Relaxed structures from a DFT study of Mg in place of Al paired with O in place of N at the 180° domain wall on (21-30) in wurtzite AlN

They can include metastable forms and reference structures, such as a clean host or a free molecule. Learned potentials proposed many of the starting structures, and made any amorphous part.

The defect with the wall at one place (Al107MgN107O), relaxed in r2SCAN+rVV10:
216
Lattice="9.9454 0 0 0 8.2116 0 -0.0002 2.931 27.5021" pbc="T T T"
N 2.64 0.24 0.379
N 7.612 0.241 0.381
Al 4.554 0.252 0.381
Al 9.527 0.253 0.384
N 0.154 1.984 0.722
Al 2.068 1.97 0.719
N 5.125 1.984 0.719
Al 7.04 1.971 0.719
N 2.636 5.526 1.402
Al 4.556 5.529 1.406
N 7.608 5.527 1.403
Al 9.528 5.529 1.411
N 0.166 7.279 1.717
Al 2.053 7.272 1.703
N 5.138 7.279 1.715
Al 7.025 7.273 1.704
N 2.65 2.589 2.394
Al 4.54 2.587 2.385
N 7.622 2.59 2.394
Al 9.513 2.588 2.387
N 0.164 4.341 2.735
Al 2.055 4.345 2.722
N 5.136 4.341 2.732
Al 7.027 4.346 2.723
N 2.645 7.866 3.405
Al 4.541 7.868 3.406
N 7.617 7.866 3.405
Al 9.514 7.868 3.407
N 0.159 1.414 3.747
Al 2.056 1.412 3.743
N 5.131 1.414 3.746
Al 7.029 1.412 3.743
N 2.645 4.93 4.422
Al 4.542 4.929 4.422
N 7.618 4.93 4.422
Al 9.514 4.929 4.423
N 0.158 6.689 4.758
Al 2.057 6.69 4.754
N 5.131 6.689 4.758
Al 7.03 6.69 4.754
N 2.645 1.999 5.44
Al 4.543 1.998 5.437
N 7.617 1.999 5.44
Al 9.516 1.998 5.437
N 0.159 3.758 5.777
Al 2.055 3.758 5.769
N 5.131 3.758 5.776
Al 7.027 3.759 5.769
Al 4.542 7.276 6.447
Al 9.515 7.276 6.447
N 2.644 7.274 6.452
N 7.617 7.274 6.452
N 0.157 0.822 6.793
Al 2.054 0.82 6.784
N 5.13 0.822 6.793
Al 7.027 0.82 6.784
N 2.649 4.347 7.466
Al 4.54 4.342 7.469
N 7.621 4.347 7.465
Al 9.512 4.342 7.469
N 0.162 6.098 7.804
Al 2.052 6.1 7.805
N 5.134 6.099 7.804
Al 7.025 6.1 7.805
N 2.651 1.409 8.482
Al 4.537 1.415 8.487
N 7.623 1.409 8.482
Al 9.51 1.415 8.487
N 0.148 3.161 8.795
Al 2.068 3.158 8.785
N 5.12 3.161 8.796
Al 7.04 3.159 8.784
N 2.637 6.703 9.478
Al 4.552 6.717 9.472
N 7.61 6.704 9.477
Al 9.525 6.717 9.471
N 0.152 8.447 9.816
Al 2.067 8.435 9.808
N 5.123 8.447 9.818
Al 7.038 8.435 9.808
Al 0.251 3.77 10.568
N 2.165 3.758 10.568
Al 5.224 3.77 10.57
N 7.138 3.758 10.566
Al 2.738 5.488 10.907
N 4.653 5.502 10.907
Al 7.71 5.488 10.906
N 9.625 5.501 10.906
Al 0.25 9.046 11.591
N 2.17 9.044 11.589
Al 5.223 9.047 11.594
N 7.143 9.044 11.588
Al 2.754 2.578 11.892
N 4.64 2.585 11.903
Al 7.725 2.578 11.888
N 9.612 2.584 11.9
Al 0.267 6.104 12.572
N 2.157 6.106 12.582
Al 5.239 6.106 12.574
N 7.13 6.107 12.58
Al 2.753 7.863 12.91
N 4.644 7.86 12.921
Al 7.723 7.863 12.909
N 9.615 7.858 12.916
Al 0.268 3.175 13.585
N 2.162 3.171 13.595
Al 5.236 3.176 13.593
N 7.134 3.172 13.589
Al 2.751 4.931 13.935
N 4.648 4.933 13.933
Al 7.721 4.929 13.931
N 9.621 4.93 13.933
Al 0.271 8.444 14.6
N 2.164 8.447 14.609
Al 5.237 8.448 14.613
N 7.135 8.449 14.608
Al 2.751 1.996 14.947
N 4.65 1.999 14.947
Al 7.721 1.997 14.934
N 9.622 1.993 14.938
Al 0.266 5.512 15.623
N 2.161 5.517 15.629
Al 5.235 5.515 15.627
N 7.136 5.516 15.623
Al 2.753 7.279 15.966
N 4.65 7.275 15.966
Al 7.721 7.273 15.957
N 9.621 7.276 15.955
Al 0.271 2.61 16.596
N 2.149 2.575 16.649
Al 5.247 2.592 16.636
N 7.153 2.59 16.632
Al 2.748 4.346 16.993
N 4.646 4.341 16.978
N 9.623 4.337 16.988
Al 7.721 4.355 16.989
Al 0.274 7.832 17.634
N 2.151 7.886 17.654
Al 5.246 7.856 17.66
N 7.15 7.862 17.652
O 9.561 9.585 17.847
Al 2.795 9.631 18.012
N 4.693 9.622 17.981
Al 7.655 9.622 17.988
N 2.166 4.944 18.673
Al 5.234 4.938 18.68
N 7.125 4.943 18.663
Al 0.265 4.958 18.697
Al 2.746 6.701 19.026
N 4.644 6.7 19.009
Al 7.724 6.692 19.028
N 9.623 6.74 19.003
Mg 0.25 10.221 19.725
N 2.275 10.207 19.676
Al 5.236 10.214 19.705
N 7.169 10.208 19.685
Al 2.761 3.753 20.033
N 4.669 3.771 20.032
Al 7.727 3.785 20.042
N 9.58 3.884 20.041
Al 0.26 7.274 20.743
N 2.164 7.276 20.713
Al 5.234 7.273 20.719
N 7.124 7.262 20.709
Al 2.76 9.043 21.046
N 4.669 9.033 21.057
Al 7.729 9.02 21.075
N 9.58 8.957 21.137
Al 0.258 4.347 21.727
N 2.163 4.341 21.724
Al 5.234 4.346 21.737
N 7.123 4.343 21.737
Al 2.745 6.101 22.071
N 4.642 6.104 22.07
Al 7.728 6.099 22.074
N 9.622 6.095 22.091
N 2.163 9.618 22.746
Al 0.255 9.604 22.757
Al 5.233 9.622 22.757
N 7.123 9.624 22.759
Al 2.744 3.168 23.078
N 4.641 3.171 23.085
Al 7.725 3.169 23.082
N 9.621 3.165 23.085
Al 0.261 6.691 23.772
N 2.16 6.686 23.765
Al 5.235 6.691 23.762
N 7.132 6.689 23.765
Al 2.748 8.445 24.098
N 4.645 8.446 24.108
Al 7.727 8.446 24.103
N 9.621 8.445 24.133
Al 0.263 3.753 24.78
N 2.156 3.759 24.776
Al 5.237 3.755 24.78
N 7.129 3.76 24.778
Al 2.752 5.512 25.119
N 4.643 5.511 25.116
Al 7.726 5.513 25.12
N 9.615 5.509 25.123
Al 0.27 9.041 25.813
N 2.156 9.034 25.798
Al 5.24 9.04 25.803
N 7.126 9.035 25.799
Al 2.737 10.784 26.098
N 4.657 10.787 26.108
Al 7.711 10.784 26.1
N 9.631 10.788 26.113
Al 0.253 6.129 26.789
N 2.169 6.116 26.792
Al 5.226 6.13 26.786
N 7.141 6.118 26.792
Al 2.74 7.848 27.123
Al 7.713 7.849 27.125
N 4.654 7.86 27.132
N 9.628 7.859 27.14

The defect with the wall at one place (Al107MgN107O), relaxed in r2SCAN+rVV10:
216
Lattice="9.9454 0 0 0 8.2116 0 -0.0002 2.931 27.5021" pbc="T T T"
N 2.647 0.24 0.372
N 7.619 0.239 0.375
Al 4.561 0.252 0.376
Al 9.533 0.251 0.374
N 0.159 1.982 0.713
Al 2.075 1.97 0.712
N 5.131 1.983 0.713
Al 7.046 1.969 0.714
N 2.642 5.526 1.394
Al 4.562 5.528 1.4
N 7.615 5.525 1.395
Al 9.534 5.528 1.397
N 0.173 7.277 1.706
Al 2.06 7.271 1.694
N 5.145 7.278 1.709
Al 7.031 7.271 1.698
N 2.655 2.588 2.386
Al 4.546 2.587 2.38
N 7.628 2.588 2.388
Al 9.518 2.586 2.378
N 0.17 4.339 2.722
Al 2.062 4.344 2.715
N 5.141 4.341 2.727
Al 7.031 4.344 2.716
N 2.651 7.865 3.395
Al 4.548 7.869 3.399
N 7.622 7.864 3.401
Al 9.517 7.868 3.391
N 0.164 1.411 3.739
Al 2.063 1.411 3.737
N 5.136 1.414 3.739
Al 7.033 1.412 3.741
N 2.65 4.93 4.415
Al 4.548 4.93 4.419
N 7.621 4.929 4.415
Al 9.514 4.926 4.405
N 0.163 6.686 4.744
Al 2.064 6.69 4.74
N 5.135 6.692 4.753
Al 7.033 6.689 4.753
N 2.649 1.998 5.429
Al 4.55 1.996 5.433
N 7.624 1.999 5.435
Al 9.518 1.993 5.429
N 0.164 3.757 5.761
Al 2.064 3.755 5.763
N 5.135 3.757 5.772
Al 7.032 3.76 5.772
N 2.632 7.283 6.438
Al 4.538 7.285 6.441
Al 9.513 7.303 6.401
N 7.636 7.267 6.455
N 0.162 0.818 6.794
Al 2.063 0.836 6.795
N 5.138 0.823 6.784
Al 7.037 0.828 6.799
Al 9.51 4.313 7.439
N 2.635 4.343 7.457
Al 4.539 4.338 7.466
N 7.634 4.367 7.459
O 0.224 6.066 7.652
Al 2.13 6.103 7.793
N 5.091 6.103 7.787
Al 6.989 6.112 7.818
N 2.66 1.425 8.469
Al 4.551 1.419 8.486
N 7.619 1.425 8.479
Al 9.519 1.439 8.503
N 0.162 3.221 8.808
Al 2.061 3.173 8.834
N 5.141 3.181 8.815
Al 7.038 3.183 8.832
N 2.615 6.689 9.49
Al 4.549 6.695 9.511
N 7.509 6.688 9.482
Mg 9.535 6.703 9.53
Al 7.024 8.446 9.839
Al 2.058 8.478 9.848
N 5.116 8.463 9.838
N 0.205 8.577 9.847
N 2.66 3.744 10.515
Al 4.55 3.754 10.525
N 7.621 3.757 10.519
Al 9.525 3.756 10.549
N 0.205 5.439 10.942
Al 2.056 5.501 10.881
N 5.116 5.514 10.863
Al 7.025 5.524 10.852
N 2.662 9.036 11.543
Al 4.551 9.039 11.543
N 7.621 9.034 11.53
Al 9.527 9.04 11.534
N 0.163 2.576 11.898
Al 2.057 2.58 11.88
N 5.143 2.586 11.876
Al 7.04 2.582 11.877
N 2.661 6.106 12.565
Al 4.551 6.104 12.563
N 7.622 6.1 12.552
Al 9.53 6.085 12.562
N 0.163 7.858 12.891
Al 2.059 7.862 12.888
N 5.143 7.864 12.892
Al 7.04 7.861 12.884
N 2.652 3.17 13.571
Al 4.55 3.172 13.568
N 7.624 3.168 13.572
Al 9.524 3.173 13.578
N 0.163 4.926 13.939
Al 2.058 4.928 13.909
N 5.14 4.928 13.914
Al 7.036 4.927 13.904
Al 4.548 8.448 14.586
Al 9.521 8.446 14.586
N 2.656 8.453 14.584
N 7.629 8.452 14.582
N 0.169 1.99 14.93
Al 2.059 1.995 14.927
N 5.141 1.993 14.923
Al 7.032 1.994 14.926
N 2.659 5.516 15.606
Al 4.545 5.522 15.609
N 7.628 5.516 15.604
Al 9.515 5.523 15.62
N 0.153 7.269 15.92
Al 2.074 7.266 15.906
N 5.127 7.269 15.915
Al 7.047 7.266 15.904
N 2.644 2.599 16.599
Al 4.559 2.612 16.592
N 7.615 2.598 16.599
Al 9.532 2.611 16.596
N 0.157 4.341 16.947
Al 2.071 4.331 16.932
N 5.131 4.342 16.939
Al 7.044 4.33 16.93
Al 0.258 7.877 17.693
N 2.172 7.865 17.689
Al 5.23 7.876 17.69
N 7.144 7.864 17.688
Al 2.745 9.595 18.028
N 4.66 9.608 18.028
Al 7.716 9.594 18.028
N 9.631 9.608 18.031
Al 0.257 4.942 18.719
N 2.177 4.94 18.712
Al 5.229 4.942 18.715
N 7.148 4.939 18.71
Al 2.76 6.685 19.012
N 4.646 6.691 19.024
Al 7.732 6.685 19.012
N 9.619 6.691 19.025
Al 0.272 10.212 19.696
N 2.163 10.214 19.703
Al 5.245 10.212 19.694
N 7.135 10.213 19.703
Al 2.757 3.758 20.032
N 4.649 3.753 20.041
Al 7.73 3.758 20.031
N 9.621 3.753 20.043
Al 0.271 7.281 20.716
N 2.167 7.279 20.714
Al 5.244 7.28 20.715
N 7.14 7.278 20.713
Al 2.756 9.036 21.052
N 4.653 9.038 21.055
Al 7.728 9.036 21.052
N 9.626 9.038 21.056
Al 0.27 4.342 21.732
N 2.167 4.342 21.731
Al 5.243 4.342 21.73
N 7.139 4.342 21.731
Al 2.755 6.103 22.062
N 4.654 6.102 22.066
Al 7.727 6.102 22.062
N 9.626 6.102 22.067
Al 0.268 9.622 22.746
N 2.167 9.623 22.748
Al 5.241 9.622 22.746
N 7.14 9.623 22.748
Al 2.757 3.171 23.078
N 4.654 3.171 23.085
Al 7.73 3.171 23.078
N 9.626 3.17 23.085
Al 0.27 6.689 23.756
N 2.168 6.686 23.76
Al 5.243 6.689 23.756
N 7.14 6.686 23.76
Al 2.758 8.444 24.093
N 4.654 8.446 24.101
Al 7.731 8.444 24.093
N 9.627 8.446 24.101
Al 0.272 3.755 24.777
N 2.163 3.76 24.774
Al 5.245 3.755 24.777
N 7.136 3.759 24.774
Al 2.76 5.513 25.113
N 4.65 5.511 25.112
Al 7.732 5.513 25.114
N 9.623 5.511 25.112
Al 0.275 9.039 25.795
N 2.161 9.033 25.79
Al 5.248 9.039 25.796
N 7.134 9.033 25.79
Al 2.745 10.783 26.092
N 4.665 10.785 26.104
Al 7.716 10.782 26.093
N 9.637 10.785 26.104
Al 0.26 6.129 26.78
N 2.175 6.117 26.786
Al 5.233 6.13 26.781
N 7.148 6.116 26.787
Al 2.747 7.848 27.116
Al 7.718 7.848 27.117
N 4.661 7.86 27.126
N 9.633 7.859 27.124

The defect with the wall at one place (Al107MgN107O), relaxed in r2SCAN+rVV10:
216
Lattice="9.9454 0 0 0 8.2116 0 -0.0002 2.931 27.5021" pbc="T T T"
N 2.643 0.24 0.376
N 7.615 0.24 0.376
Al 4.557 0.251 0.378
Al 9.529 0.251 0.379
N 0.156 1.982 0.717
Al 2.07 1.97 0.716
N 5.128 1.983 0.716
Al 7.043 1.97 0.715
N 2.639 5.526 1.398
Al 4.558 5.528 1.402
N 7.611 5.526 1.397
Al 9.531 5.528 1.402
N 0.169 7.278 1.711
Al 2.055 7.271 1.699
N 5.141 7.278 1.711
Al 7.027 7.271 1.699
N 2.652 2.588 2.39
Al 4.542 2.587 2.382
N 7.625 2.588 2.389
Al 9.515 2.587 2.382
N 0.166 4.34 2.728
Al 2.057 4.345 2.718
N 5.139 4.34 2.728
Al 7.03 4.345 2.718
N 2.647 7.865 3.401
Al 4.544 7.867 3.402
N 7.62 7.865 3.4
Al 9.516 7.867 3.401
N 0.161 1.413 3.741
Al 2.059 1.411 3.74
N 5.134 1.413 3.742
Al 7.031 1.411 3.738
N 2.648 4.929 4.418
Al 4.544 4.928 4.418
N 7.621 4.929 4.417
Al 9.517 4.928 4.417
Al 2.06 6.689 4.75
Al 7.032 6.689 4.748
N 0.161 6.688 4.752
N 5.134 6.688 4.754
N 2.647 1.997 5.437
Al 4.546 1.997 5.433
N 7.62 1.998 5.434
Al 9.519 1.997 5.431
N 0.161 3.756 5.772
Al 2.058 3.757 5.766
N 5.134 3.757 5.772
Al 7.03 3.757 5.764
N 2.647 7.273 6.448
Al 4.544 7.275 6.444
N 7.62 7.273 6.446
Al 9.517 7.275 6.44
N 0.161 0.82 6.787
Al 2.058 0.819 6.782
N 5.132 0.821 6.788
Al 7.028 0.819 6.777
N 2.651 4.345 7.463
Al 4.542 4.341 7.466
N 7.624 4.346 7.46
Al 9.515 4.34 7.464
N 0.166 6.097 7.796
Al 2.057 6.099 7.802
N 5.136 6.098 7.8
Al 7.026 6.099 7.798
N 2.653 1.407 8.482
Al 4.54 1.415 8.484
N 7.627 1.41 8.472
Al 9.511 1.417 8.476
N 0.15 3.159 8.793
Al 2.073 3.159 8.786
N 5.121 3.161 8.792
Al 7.041 3.159 8.781
N 2.641 6.702 9.474
Al 4.557 6.716 9.472
N 7.612 6.703 9.469
Al 9.523 6.713 9.458
N 0.15 8.444 9.807
Al 2.072 8.431 9.809
N 5.131 8.449 9.813
Al 7.044 8.436 9.797
Al 0.253 3.765 10.568
N 2.165 3.759 10.569
Al 5.223 3.767 10.57
N 7.14 3.757 10.56
Al 2.743 5.49 10.909
N 4.657 5.5 10.905
Al 7.708 5.486 10.899
N 9.625 5.501 10.893
N 2.147 9.037 11.598
N 7.167 9.049 11.574
Al 0.249 9.075 11.554
Al 5.237 9.055 11.589
Al 2.749 2.58 11.906
N 4.637 2.581 11.899
Al 7.723 2.592 11.902
N 9.612 2.584 11.912
Al 0.276 6.075 12.549
N 2.146 6.132 12.574
Al 5.246 6.1 12.576
N 7.143 6.107 12.572
O 9.553 7.823 12.767
Al 2.792 7.875 12.928
N 4.685 7.86 12.903
Al 7.656 7.863 12.906
Al 0.265 3.204 13.621
N 2.164 3.186 13.592
Al 5.232 3.183 13.603
N 7.122 3.185 13.581
Al 2.745 4.942 13.947
N 4.642 4.944 13.929
Al 7.722 4.933 13.948
N 9.62 4.984 13.923
N 2.274 8.447 14.598
N 7.166 8.447 14.605
Mg 0.25 8.461 14.65
Al 5.234 8.453 14.628
Al 2.758 1.994 14.952
N 4.667 2.011 14.951
Al 7.723 2.025 14.96
N 9.577 2.124 14.96
N 2.162 5.517 15.633
Al 5.232 5.514 15.639
N 7.122 5.503 15.629
Al 0.258 5.516 15.663
Al 2.758 7.284 15.967
N 4.666 7.273 15.977
Al 7.726 7.261 15.995
N 9.576 7.198 16.057
Al 0.256 2.588 16.648
N 2.161 2.582 16.644
Al 5.232 2.587 16.657
N 7.121 2.583 16.658
Al 2.742 4.342 16.991
N 4.64 4.345 16.99
Al 7.725 4.34 16.994
N 9.619 4.336 17.011
Al 0.254 7.845 17.675
N 2.16 7.859 17.665
Al 5.232 7.863 17.675
N 7.121 7.865 17.677
Al 2.74 9.62 18.002
N 4.639 9.623 18.006
Al 7.722 9.62 18.005
N 9.619 9.616 18.006
Al 0.258 4.932 18.692
N 2.158 4.93 18.685
Al 5.232 4.931 18.683
N 7.13 4.932 18.684
Al 2.744 6.69 19.021
N 4.642 6.689 19.026
Al 7.723 6.691 19.026
N 9.618 6.687 19.051
Al 0.259 10.206 19.697
N 2.158 10.208 19.699
Al 5.233 10.208 19.697
N 7.131 10.209 19.701
Al 2.747 3.756 20.035
N 4.645 3.756 20.037
Al 7.72 3.757 20.036
N 9.617 3.753 20.044
Al 0.263 7.277 20.726
N 2.161 7.277 20.72
Al 5.233 7.276 20.716
N 7.13 7.277 20.72
Al 2.748 9.036 21.052
N 4.645 9.036 21.055
Al 7.721 9.036 21.053
N 9.618 9.037 21.059
Al 0.261 4.342 21.731
N 2.16 4.343 21.731
Al 5.234 4.342 21.728
N 7.132 4.344 21.731
Al 2.749 6.102 22.068
N 4.646 6.101 22.071
Al 7.721 6.102 22.069
N 9.619 6.1 22.078
Al 0.262 9.623 22.749
N 2.161 9.623 22.749
Al 5.234 9.622 22.747
N 7.133 9.623 22.75
Al 2.751 3.171 23.079
N 4.647 3.171 23.085
Al 7.723 3.171 23.079
N 9.62 3.171 23.088
Al 0.264 6.688 23.763
N 2.162 6.686 23.764
Al 5.236 6.689 23.759
N 7.134 6.686 23.765
Al 2.752 8.445 24.095
N 4.649 8.447 24.103
Al 7.725 8.445 24.095
N 9.621 8.447 24.105
Al 0.266 3.755 24.78
N 2.158 3.76 24.776
Al 5.239 3.755 24.778
N 7.13 3.76 24.776
Al 2.755 5.513 25.117
N 4.645 5.511 25.115
Al 7.727 5.513 25.117
N 9.617 5.511 25.118
Al 0.27 9.04 25.799
N 2.156 9.034 25.793
Al 5.242 9.04 25.798
N 7.129 9.034 25.793
Al 2.74 10.783 26.095
N 4.66 10.786 26.106
Al 7.712 10.783 26.095
N 9.632 10.786 26.107
Al 0.256 6.13 26.785
N 2.171 6.117 26.79
Al 5.228 6.13 26.783
N 7.143 6.117 26.789
Al 2.742 7.849 27.119
Al 7.715 7.849 27.119
N 4.656 7.86 27.128
N 9.629 7.86 27.128

The defect with the wall at one place (Al107MgN107O), relaxed in r2SCAN+rVV10:
216
Lattice="9.9454 0 0 0 8.2116 0 -0.0002 2.931 27.5021" pbc="T T T"
N 2.643 0.239 0.376
N 7.615 0.24 0.376
Al 4.557 0.251 0.378
Al 9.53 0.251 0.379
N 0.156 1.982 0.716
Al 2.071 1.97 0.715
N 5.128 1.983 0.715
Al 7.043 1.97 0.715
N 2.639 5.526 1.398
Al 4.559 5.528 1.403
N 7.612 5.526 1.398
Al 9.531 5.528 1.403
N 0.169 7.277 1.711
Al 2.056 7.271 1.7
N 5.142 7.278 1.711
Al 7.028 7.271 1.699
N 2.653 2.588 2.389
Al 4.543 2.587 2.381
N 7.625 2.589 2.388
Al 9.516 2.587 2.381
N 0.167 4.34 2.729
Al 2.058 4.345 2.719
N 5.139 4.34 2.729
Al 7.031 4.345 2.719
N 2.648 7.864 3.401
Al 4.545 7.867 3.403
N 7.621 7.864 3.4
Al 9.517 7.866 3.402
N 0.163 1.413 3.739
Al 2.06 1.411 3.738
N 5.135 1.413 3.74
Al 7.032 1.411 3.737
N 2.649 4.928 4.42
Al 4.545 4.929 4.419
N 7.621 4.929 4.419
Al 9.518 4.928 4.418
Al 7.033 6.689 4.749
N 0.162 6.688 4.754
Al 2.061 6.689 4.75
N 5.135 6.689 4.755
N 2.649 1.997 5.433
Al 4.546 1.997 5.43
N 7.622 1.998 5.431
Al 9.519 1.996 5.428
N 0.163 3.754 5.772
Al 2.06 3.756 5.769
N 5.135 3.755 5.773
Al 7.032 3.756 5.768
N 2.648 7.275 6.449
Al 4.547 7.275 6.447
N 7.621 7.275 6.448
Al 9.52 7.274 6.444
N 0.163 0.823 6.783
Al 2.06 0.824 6.781
N 5.134 0.824 6.785
Al 7.03 0.824 6.777
N 2.648 4.339 7.466
Al 4.545 4.342 7.462
N 7.621 4.339 7.463
Al 9.518 4.34 7.46
N 0.163 6.099 7.8
Al 2.06 6.097 7.795
N 5.133 6.1 7.804
Al 7.029 6.097 7.792
N 2.652 1.412 8.479
Al 4.545 1.409 8.48
N 7.625 1.414 8.47
Al 9.515 1.41 8.471
N 0.166 3.162 8.817
Al 2.057 3.167 8.822
N 5.137 3.164 8.818
Al 7.027 3.166 8.818
N 2.657 6.687 9.492
Al 4.546 6.693 9.502
N 7.627 6.687 9.489
Al 9.51 6.689 9.488
N 0.148 8.436 9.799
Al 2.077 8.433 9.8
N 5.128 8.441 9.806
Al 7.046 8.437 9.788
N 2.636 3.771 10.495
Al 4.551 3.78 10.49
N 7.616 3.769 10.487
Al 9.526 3.778 10.486
N 0.153 5.514 10.82
Al 2.075 5.506 10.823
N 5.13 5.511 10.829
Al 7.043 5.499 10.817
Al 0.253 9.078 11.542
N 2.144 9.03 11.591
N 7.162 9.043 11.568
Al 5.238 9.056 11.58
Al 2.735 2.558 11.937
N 4.651 2.564 11.92
Al 7.707 2.57 11.933
N 9.624 2.566 11.934
Al 0.253 6.087 12.588
N 2.15 6.137 12.601
Al 5.234 6.108 12.611
N 7.163 6.11 12.593
O 9.549 7.825 12.762
Al 2.793 7.867 12.925
N 4.682 7.863 12.9
Al 7.659 7.859 12.902
Al 0.264 3.201 13.617
N 2.158 3.189 13.595
Al 5.232 3.181 13.598
N 7.116 3.188 13.586
Al 2.743 4.945 13.941
N 4.635 4.938 13.93
Al 7.722 4.934 13.945
N 9.613 4.975 13.929
Mg 0.251 8.469 14.65
N 2.275 8.451 14.594
Al 5.233 8.458 14.626
N 7.165 8.451 14.601
Al 2.758 1.995 14.956
N 4.666 2.014 14.953
Al 7.723 2.026 14.965
N 9.575 2.128 14.963
N 2.16 5.516 15.633
Al 5.231 5.513 15.641
N 7.12 5.503 15.629
Al 0.257 5.515 15.667
Al 2.756 7.285 15.963
N 4.665 7.274 15.974
Al 7.723 7.261 15.992
N 9.576 7.199 16.053
Al 0.254 2.59 16.649
N 2.16 2.583 16.646
Al 5.23 2.588 16.659
N 7.119 2.585 16.66
Al 2.741 4.343 16.991
N 4.638 4.346 16.991
Al 7.724 4.341 16.995
N 9.618 4.337 17.014
Al 0.253 7.846 17.673
N 2.159 7.86 17.663
Al 5.231 7.864 17.673
N 7.12 7.865 17.675
Al 2.739 9.62 18.002
N 4.638 9.623 18.006
Al 7.721 9.62 18.006
N 9.618 9.616 18.006
Al 0.257 4.933 18.694
N 2.157 4.93 18.686
Al 5.231 4.932 18.684
N 7.128 4.933 18.685
Al 2.743 6.691 19.02
N 4.641 6.689 19.025
Al 7.722 6.692 19.025
N 9.617 6.688 19.049
Al 0.258 10.206 19.697
N 2.157 10.208 19.699
Al 5.232 10.208 19.697
N 7.13 10.209 19.701
Al 2.746 3.756 20.035
N 4.644 3.756 20.038
Al 7.719 3.757 20.036
N 9.616 3.754 20.044
Al 0.262 7.277 20.726
N 2.16 7.277 20.719
Al 5.232 7.277 20.715
N 7.129 7.277 20.72
Al 2.747 9.037 21.052
N 4.645 9.037 21.055
Al 7.72 9.036 21.053
N 9.617 9.037 21.06
Al 0.261 4.342 21.732
N 2.159 4.343 21.731
Al 5.234 4.343 21.728
N 7.131 4.344 21.731
Al 2.748 6.102 22.068
N 4.646 6.101 22.07
Al 7.721 6.103 22.069
N 9.618 6.101 22.078
Al 0.261 9.623 22.749
N 2.16 9.623 22.75
Al 5.234 9.622 22.747
N 7.133 9.623 22.75
Al 2.75 3.171 23.079
N 4.647 3.171 23.085
Al 7.723 3.171 23.08
N 9.619 3.171 23.088
Al 0.264 6.689 23.763
N 2.162 6.687 23.764
Al 5.236 6.689 23.759
N 7.133 6.687 23.764
Al 2.752 8.445 24.095
N 4.648 8.447 24.103
Al 7.724 8.445 24.095
N 9.621 8.447 24.105
Al 0.266 3.755 24.78
N 2.158 3.76 24.776
Al 5.239 3.755 24.778
N 7.13 3.76 24.776
Al 2.755 5.513 25.117
N 4.645 5.511 25.115
Al 7.727 5.513 25.117
N 9.617 5.511 25.118
Al 0.27 9.04 25.799
N 2.156 9.034 25.793
Al 5.242 9.04 25.798
N 7.129 9.034 25.793
Al 2.74 10.783 26.096
N 4.66 10.786 26.106
Al 7.712 10.783 26.096
N 9.633 10.786 26.107
Al 0.256 6.13 26.784
N 2.171 6.117 26.789
Al 5.228 6.13 26.783
N 7.143 6.117 26.789
Al 2.742 7.849 27.12
Al 7.715 7.849 27.119
N 4.657 7.86 27.128
N 9.629 7.86 27.129
